Relaxed structures: R-3m NiCl2(0001) on R-3m RbErO2(0001)

2 cells of NiCl2(0001) on 2 of RbErO2(0001), with [2-1-10] along [11-20]; the film is strained by −0.6% and −0.6% in the plane and +0.7% along its normal. The learned potential PET-MAD placed the film on the substrate, for up to three pairs of terminations. DFT then relaxed up to 6 Å on each side of the interface, with the rest of the substrate held and the rest of the film rigid, and the same atoms of each slab alone.

The interface (16 Cl, 6 Er, 8 Ni, 12 O and 6 Rb atoms), relaxed in r2SCAN+rVV10:
48
Lattice="-1.7124 2.9659 0 -5.1371 -2.9659 0 0 0 56" pbc="T T F"
Rb -3.553 -0.076 6.892
O -1.778 -1.024 8.737
O -5.096 -0.961 8.844
Er -1.707 0.994 9.841
Er -3.439 -1.983 9.989
O -3.403 0.016 11.125
O -0.038 -0.019 11.072
Rb -5.137 -0.989 13.175
Rb -1.712 -0.989 13.175
O -3.425 -1.977 15.278
O -1.712 0.989 15.278
Er -3.425 0 16.408
Er 0 0 16.408
O -5.137 -0.989 17.539
O -1.712 -0.989 17.539
Rb -3.425 -1.977 19.642
Rb -1.712 0.989 19.642
O -3.441 -0.017 21.708
O -6.809 0.016 21.763
Er -3.409 1.978 22.828
Er -5.139 -0.998 22.961
O -1.752 0.957 23.921
O -5.067 1.021 24.022
Rb -3.305 0.057 25.952
Cl -5.013 1.036 29.159
Cl -1.594 1.033 29.173
Ni -5.02 -0.945 30.537
Ni -3.303 2.023 30.541
Cl -6.728 0.046 31.856
Cl -3.309 0.042 31.851
Cl -5.016 -0.943 34.958
Cl -3.303 2.023 34.958
Ni -6.728 0.045 36.286
Ni -3.304 0.045 36.286
Cl -5.016 1.034 37.614
Cl -1.591 1.034 37.614
Cl -6.728 0.045 40.695
Cl -3.304 0.045 40.695
Ni -5.016 1.034 42.023
Ni -1.591 1.034 42.023
Cl -5.016 -0.943 43.351
Cl -3.303 2.023 43.351
Cl -5.016 1.034 46.432
Cl -1.591 1.034 46.432
Ni -5.016 -0.943 47.76
Ni -3.303 2.023 47.76
Cl -6.728 0.045 49.088
Cl -3.304 0.045 49.088

The strained slab of R-3m NiCl2(0001) alone (16 Cl and 8 Ni atoms), relaxed in r2SCAN+rVV10:
24
Lattice="-1.7124 2.9659 0 -5.1371 -2.9659 0 0 0 33.6" pbc="T T F"
Cl -5.015 1.034 6.867
Cl -1.591 1.034 6.867
Ni -5.015 -0.943 8.195
Ni -3.303 2.023 8.195
Cl -6.728 0.046 9.523
Cl -3.303 0.046 9.523
Cl -5.015 -0.943 12.604
Cl -3.303 2.023 12.604
Ni -6.728 0.046 13.932
Ni -3.303 0.046 13.932
Cl -5.015 1.034 15.259
Cl -1.591 1.034 15.259
Cl -6.728 0.046 18.341
Cl -3.303 0.046 18.341
Ni -5.015 1.034 19.668
Ni -1.591 1.034 19.668
Cl -5.015 -0.943 20.996
Cl -3.303 2.023 20.996
Cl -5.015 1.034 24.078
Cl -1.591 1.034 24.078
Ni -5.015 -0.943 25.405
Ni -3.303 2.023 25.405
Cl -6.728 0.046 26.733
Cl -3.303 0.046 26.733
